Relaxed surfaces of La3InCu2O9 (P-3c1)

Miller indices refer to the conventional cell with roughly a = 5.7 Å, c = 13.5 Å. A slab's termination, or an adsorbate's site, needn't be the most stable one. Unless it was free, the lattice is the bulk crystal's, which may come from another functional.

A (10-14) slab (16 Cu, 8 In, 24 La and 72 O atoms), relaxed in r2SCAN+U with the first 48 atoms held:
120
Lattice="5.65 0 0 0 23.7723 0 0 0 26.4655" pbc="T T F"
La 2.825 5.544 11.844
O 5.245 5.544 11.844
Cu 0 7.511 11.823
O 0.44 9.424 11.811
La 2.825 9.45 11.762
In 0 11.487 11.844
O 0.405 17.43 11.844
La 2.825 17.43 11.844
Cu 0 19.397 11.823
La 2.825 21.336 11.762
O 5.21 21.31 11.811
In 0 23.373 11.844
La 2.825 1.638 11.926
O 0.44 1.664 11.877
Cu 0 3.577 11.865
La 2.825 13.525 11.926
O 5.21 13.55 11.877
Cu 0 15.463 11.865
O 4.06 7.784 12.942
O 1.59 19.67 12.942
O 1.615 3.819 13.034
O 4.035 15.705 13.034
O 1.675 11.79 13.091
O 3.975 23.676 13.091
O 4.44 3.241 13.432
O 1.15 7.156 13.374
O 1.21 15.127 13.432
O 4.5 19.042 13.374
O 4.415 11.162 13.524
O 1.235 23.048 13.524
La 0 5.421 14.539
La 0 17.307 14.539
La 0 1.516 14.621
O 2.42 1.516 14.621
Cu 2.825 3.482 14.601
O 3.265 5.395 14.588
In 2.825 7.459 14.621
Cu 2.825 11.435 14.642
La 0 13.402 14.621
O 3.23 13.402 14.621
Cu 2.825 15.368 14.601
O 2.385 17.282 14.588
In 2.825 19.345 14.621
Cu 2.825 23.321 14.642
La 0 9.496 14.703
O 2.385 9.522 14.655
La 0 21.382 14.703
O 3.265 21.408 14.655
O 4.959 3.586 8.072
O 1.163 7.567 8.123
O 0.691 15.473 8.072
O 4.487 19.453 8.123
O 4.514 11.433 8.193
O 1.136 23.32 8.193
In 3.086 3.669 8.945
In 2.564 15.555 8.945
Cu 2.786 7.657 9.036
Cu 2.864 19.543 9.036
O 2.539 1.637 9.081
La 0.157 1.726 9.141
O 3.181 5.772 9.06
La 0.117 9.564 9.073
Cu 2.921 11.561 9.076
O 3.111 13.523 9.081
La 5.493 13.612 9.141
O 2.469 17.658 9.06
La 5.533 21.45 9.073
Cu 2.729 23.447 9.076
La 0.076 5.754 9.178
O 2.535 9.526 9.219
La 5.574 17.64 9.178
O 3.115 21.412 9.219
O 1.212 11.741 9.981
O 4.438 23.627 9.981
O 4.419 7.845 10.053
O 1.231 19.732 10.053
O 1.304 3.914 10.199
O 4.346 15.8 10.199
O 4.079 3.339 10.801
O 1.546 7.227 10.771
O 3.876 11.337 10.811
O 1.571 15.225 10.801
O 4.104 19.113 10.771
O 1.774 23.224 10.811
O 1.254 3.721 15.664
O 4.599 7.608 15.655
O 1.278 11.719 15.694
O 4.396 15.607 15.664
O 1.051 19.495 15.655
O 4.372 23.605 15.694
O 4.129 3.146 16.266
O 1.521 15.032 16.266
O 4.056 11.1 16.413
O 1.594 22.987 16.413
O 1.612 7.205 16.484
O 4.038 19.092 16.484
O 0.29 9.42 17.247
O 5.36 21.307 17.247
La 2.901 1.306 17.287
La 2.982 5.334 17.325
La 2.749 13.192 17.287
La 2.668 17.22 17.325
O 0.356 1.287 17.406
O 5.364 5.423 17.384
Cu 5.553 7.385 17.389
La 2.708 9.382 17.393
Cu 0.038 11.289 17.429
O 5.294 13.174 17.406
O 0.286 17.309 17.384
Cu 0.097 19.271 17.389
La 2.942 21.269 17.393
Cu 5.612 23.175 17.429
In 0.261 3.391 17.52
In 5.389 15.277 17.52
O 3.961 7.512 18.272
O 1.661 11.379 18.342
O 1.689 19.398 18.272
O 3.989 23.265 18.342
O 2.134 3.473 18.394
O 3.516 15.359 18.394

A (11-20) slab (16 Cu, 8 In, 24 La and 72 O atoms), relaxed in r2SCAN+U with the first 48 atoms held:
120
Lattice="9.7861 0 0 0 13.4926 0 0 0 26.5845" pbc="T T F"
O 6.573 7.945 11.44
O 3.213 12.294 11.44
O 0 3.373 11.474
In 4.893 0 11.88
La 1.631 1.224 11.88
Cu 8.155 2.274 11.88
La 4.893 3.373 11.88
Cu 1.631 4.472 11.88
La 8.155 5.522 11.88
In 4.893 6.746 11.88
La 1.631 7.97 11.88
Cu 8.155 9.02 11.88
La 4.893 10.119 11.88
Cu 1.631 11.219 11.88
La 8.155 12.269 11.88
O 6.573 1.198 12.32
O 3.213 5.548 12.32
O 0 10.119 12.285
O 9.327 1.198 13.03
O 0.459 5.548 13.03
O 3.672 1.198 13.114
O 6.114 5.548 13.114
O 2.798 10.119 13.09
O 6.989 10.119 13.09
O 2.095 3.373 13.495
O 7.691 3.373 13.495
O 8.565 7.945 13.47
O 1.221 12.294 13.47
O 4.434 7.945 13.555
O 5.352 12.294 13.555
O 4.893 3.373 14.299
O 1.68 7.945 14.265
O 8.106 12.294 14.265
In 0 0 14.705
La 6.524 1.224 14.705
Cu 3.262 2.274 14.705
La 0 3.373 14.705
Cu 6.524 4.472 14.705
La 3.262 5.522 14.705
In 0 6.746 14.705
La 6.524 7.97 14.705
Cu 3.262 9.02 14.705
La 0 10.119 14.705
Cu 6.524 11.219 14.705
La 3.262 12.269 14.705
O 1.68 1.198 15.145
O 8.106 5.548 15.145
O 4.893 10.119 15.11
O 8.458 8.303 8.029
O 7.569 3.322 8.056
O 4.238 7.724 8.051
O 1.502 11.997 8.062
O 2.23 3.704 8.154
O 8.437 12.023 8.2
O 5.799 12.837 8.238
O 1.633 7.981 8.543
La 0.077 10.122 8.817
In 0.166 13.334 8.938
La 6.436 1.523 8.973
O 4.926 3.524 8.993
Cu 6.57 4.552 9.023
La 3.29 5.72 8.982
In 9.651 6.929 8.996
La 6.347 8.161 9.028
Cu 3.182 8.926 9.015
Cu 3.177 2.458 9.12
La 9.78 3.413 9.131
La 3.558 12.177 9.06
Cu 6.907 11.738 9.18
O 1.533 1.392 9.336
O 4.677 10.025 9.323
O 8.192 5.466 9.361
O 8.565 1.138 9.989
O 5.556 5.834 9.952
O 4.246 1.152 10.093
O 1.141 5.591 10.111
O 2.082 10.035 10.198
O 7.774 10.337 10.151
O 5.947 12.074 10.75
O 3.65 7.877 10.777
O 2.731 3.34 10.867
O 7.039 3.424 10.865
O 9.273 7.833 10.86
O 0.464 12.437 10.852
O 4.38 1.087 15.725
O 5.357 5.691 15.733
O 7.624 10.086 15.717
O 2.146 10.17 15.719
O 8.543 1.131 15.808
O 1.054 5.327 15.835
O 6.975 3.289 16.387
O 2.881 3.591 16.434
O 9.139 7.898 16.492
O 6.034 12.337 16.473
O 3.672 7.884 16.596
O 0.663 12.581 16.632
O 6.426 8.138 17.248
O 3.299 12.213 17.224
O 9.57 3.278 17.262
Cu 2.014 4.992 17.405
La 8.451 5.43 17.524
Cu 8.07 9.204 17.464
La 4.887 10.159 17.453
In 4.758 0.182 17.589
La 1.454 1.415 17.556
Cu 8.075 2.179 17.57
In 5.059 6.588 17.646
La 1.543 8.269 17.611
O 0.033 10.27 17.591
Cu 1.677 11.298 17.561
La 8.183 12.466 17.603
La 4.97 3.376 17.767
O 6.526 1.235 18.042
O 0.906 6.091 18.347
O 3.544 5.277 18.385
O 7.123 10.45 18.43
O 9.131 0.977 18.534
O 6.395 5.25 18.522
O 2.676 10.068 18.528
O 3.565 1.556 18.555

A (10-10) slab (12 Cu, 6 In, 18 La and 54 O atoms), relaxed in r2SCAN+U with the first 34 atoms held:
90
Lattice="5.65 0 0 0 13.4926 0 0 0 29.6171" pbc="T T F"
O 1.615 3.373 12.011
O 4.035 10.119 12.011
O 4.44 3.373 12.713
O 1.21 10.119 12.713
O 0.44 1.198 13.129
O 5.21 7.945 13.129
La 2.825 1.224 13.178
Cu 2.825 4.472 13.178
La 2.825 7.97 13.178
Cu 2.825 11.219 13.178
O 1.235 5.548 13.587
O 4.415 12.294 13.587
O 3.975 5.548 14.35
O 1.675 12.294 14.35
In 0 0 14.809
La 0 3.373 14.809
O 2.42 3.373 14.809
In 0 6.746 14.809
La 0 10.119 14.809
O 3.23 10.119 14.809
O 3.975 1.198 15.267
O 1.675 7.945 15.267
O 1.235 1.198 16.03
O 4.415 7.945 16.03
Cu 2.825 2.274 16.44
La 2.825 5.522 16.44
Cu 2.825 9.02 16.44
La 2.825 12.269 16.44
O 0.44 5.548 16.488
O 5.21 12.294 16.488
O 4.44 3.373 16.904
O 1.21 10.119 16.904
O 1.615 3.373 17.606
O 4.035 10.119 17.606
O 0.999 3.134 7.906
O 4.651 9.88 7.906
La 5.635 1.147 8.351
O 3.414 1.5 8.442
La 0.015 7.893 8.351
O 2.236 8.246 8.442
Cu 5.57 4.468 8.498
O 4.253 5.757 8.532
Cu 0.08 11.214 8.498
O 1.397 12.504 8.532
O 1.202 5.482 9.457
O 4.448 12.228 9.457
In 2.801 0.007 9.791
La 2.643 3.338 9.795
In 2.849 6.753 9.791
La 3.007 10.084 9.795
O 5.098 3.453 10.091
O 0.552 10.199 10.091
O 1.161 1.264 10.376
O 4.489 8.01 10.376
O 4.132 1.05 11.191
O 1.518 7.796 11.191
Cu 5.612 2.273 11.583
O 3.262 5.618 11.575
La 5.64 5.568 11.586
Cu 0.038 9.019 11.583
La 0.01 12.314 11.586
O 2.388 12.364 11.575
O 3.261 1.129 18.042
La 5.64 1.178 18.031
Cu 5.612 4.473 18.034
La 0.01 7.924 18.031
O 2.389 7.875 18.042
Cu 0.038 11.219 18.034
O 4.132 5.696 18.427
O 1.518 12.442 18.427
O 1.162 5.483 19.241
O 4.488 12.229 19.241
O 5.099 3.293 19.525
O 0.551 10.039 19.525
La 2.644 3.409 19.82
In 2.801 6.74 19.827
La 3.006 10.155 19.82
In 2.849 13.486 19.827
O 1.203 1.265 20.16
O 4.447 8.011 20.16
O 4.254 0.989 21.086
Cu 5.571 2.279 21.119
O 1.396 7.735 21.086
Cu 0.079 9.025 21.119
O 3.413 5.247 21.177
O 2.237 11.993 21.177
La 5.635 5.599 21.265
La 0.015 12.345 21.265
O 0.999 3.613 21.711
O 4.651 10.359 21.711

A (11-21) slab (16 Cu, 8 In, 24 La and 72 O atoms, net moment 4 μB), relaxed in r2SCAN+U with the first 45 atoms held:
120
Lattice="9.7861 0 0 4.8931 13.7852 0 0 0 27.686" pbc="T T F"
O 6.573 0.504 11.754
La 4.893 2.723 11.769
Cu 1.631 3.799 11.994
La 8.155 4.826 12.21
O 6.573 7.287 12.275
O 9.327 0.358 12.449
O 6.114 11.707 12.389
O 3.672 0.341 12.532
In 4.893 6.024 12.46
O 10.245 11.69 12.472
O 3.213 4.761 12.646
La 11.417 7.222 12.711
Cu 8.155 8.25 12.926
La 4.893 9.326 13.152
O 12.999 11.545 13.167
O 10.245 4.616 13.341
O 2.095 2.392 13.35
O 7.691 2.392 13.35
O 6.114 4.598 13.423
Cu 11.417 10.402 13.377
O 9.786 9.243 13.548
La 8.155 11.429 13.592
In 4.893 12.627 13.843
La 6.524 0.04 14.094
O 4.893 2.227 14.137
Cu 3.262 1.068 14.309
O 4.434 6.854 14.345
O 8.565 6.871 14.263
O 6.989 9.078 14.336
O 12.584 9.078 14.336
La 9.786 2.144 14.534
O 6.573 13.71 14.519
Cu 6.524 3.22 14.76
La 3.262 4.247 14.975
O 11.466 6.708 15.04
In 9.786 5.445 15.226
O 5.352 11.111 15.237
O 11.007 11.129 15.154
O 9.327 13.565 15.214
O 13.458 13.547 15.297
O 8.106 4.182 15.411
La 6.524 6.643 15.476
Cu 3.262 7.671 15.692
La 9.786 8.747 15.917
O 8.106 10.966 15.932
O 2.456 3.453 7.804
O 7.73 3.422 8.19
O 5.047 3.388 8.518
Cu 3.433 2.255 8.742
La 6.688 1.456 8.798
O 1.889 1.298 8.892
La 10.1 3.16 8.91
La 3.359 5.271 9.004
O 4.023 7.541 9.023
O 8.316 8.466 9.007
Cu 6.547 4.415 9.247
O 11.173 8.414 9.172
O 10.855 5.342 9.429
In 9.577 6.91 9.457
O 11.121 12.186 9.658
O 8.659 0.838 9.819
O 4.529 1.156 9.822
O 7.819 5.631 9.809
O 5.55 12.357 9.923
La 6.294 7.839 9.973
Cu 12.694 8.404 10.198
La 9.76 10.076 10.192
O 8.096 12.073 10.426
O 5.322 5.22 10.461
O 2.656 3.163 10.644
O 5.107 9.911 10.718
Cu 6.569 11.04 10.674
O 7.022 2.931 10.782
La 13.155 12.169 10.777
In 9.804 13.185 10.968
La 1.647 0.513 11.066
O 9.848 2.964 11.293
O 11.777 9.496 11.46
Cu 8.178 1.637 11.578
O 9.413 7.147 11.6
O 7.733 9.72 11.571
O 3.805 7.644 11.675
O 5.337 4.185 16.028
O 7.018 1.756 16.061
O 10.905 3.885 16.056
Cu 6.514 9.937 16.16
O 2.863 1.951 16.327
La 12.981 10.838 16.38
O 4.949 8.821 16.462
In 9.776 12.085 16.794
La 6.603 13.525 16.838
O 11.924 8.513 16.934
Cu 8.16 0.413 17.003
O 9.658 1.615 16.981
O 7.53 8.775 17.141
O 9.238 6.226 17.167
O 11.506 13.186 17.351
La 5.015 1.458 17.45
Cu 2.006 3.11 17.548
O 3.817 6.192 17.464
La 8.475 3.599 17.691
O 6.629 6.093 17.884
O 14.315 12.864 17.893
O 10.175 10.356 17.98
O 8.513 13.256 18.027
In 5.1 4.604 18.089
La 11.4 6.219 18.438
O 3.567 3.182 18.542
Cu 8.138 6.98 18.497
O 6.425 3.094 18.638
O 10.686 3.992 18.71
La 4.85 8.13 18.748
O 13.074 10.252 18.746
Cu 11.441 9.177 18.91
O 9.688 7.912 19.092
La 8.23 9.83 19.264
In 4.56 11.632 19.445
O 12.521 7.799 19.692
O 7.106 7.859 19.711
O 6.112 10.506 19.856
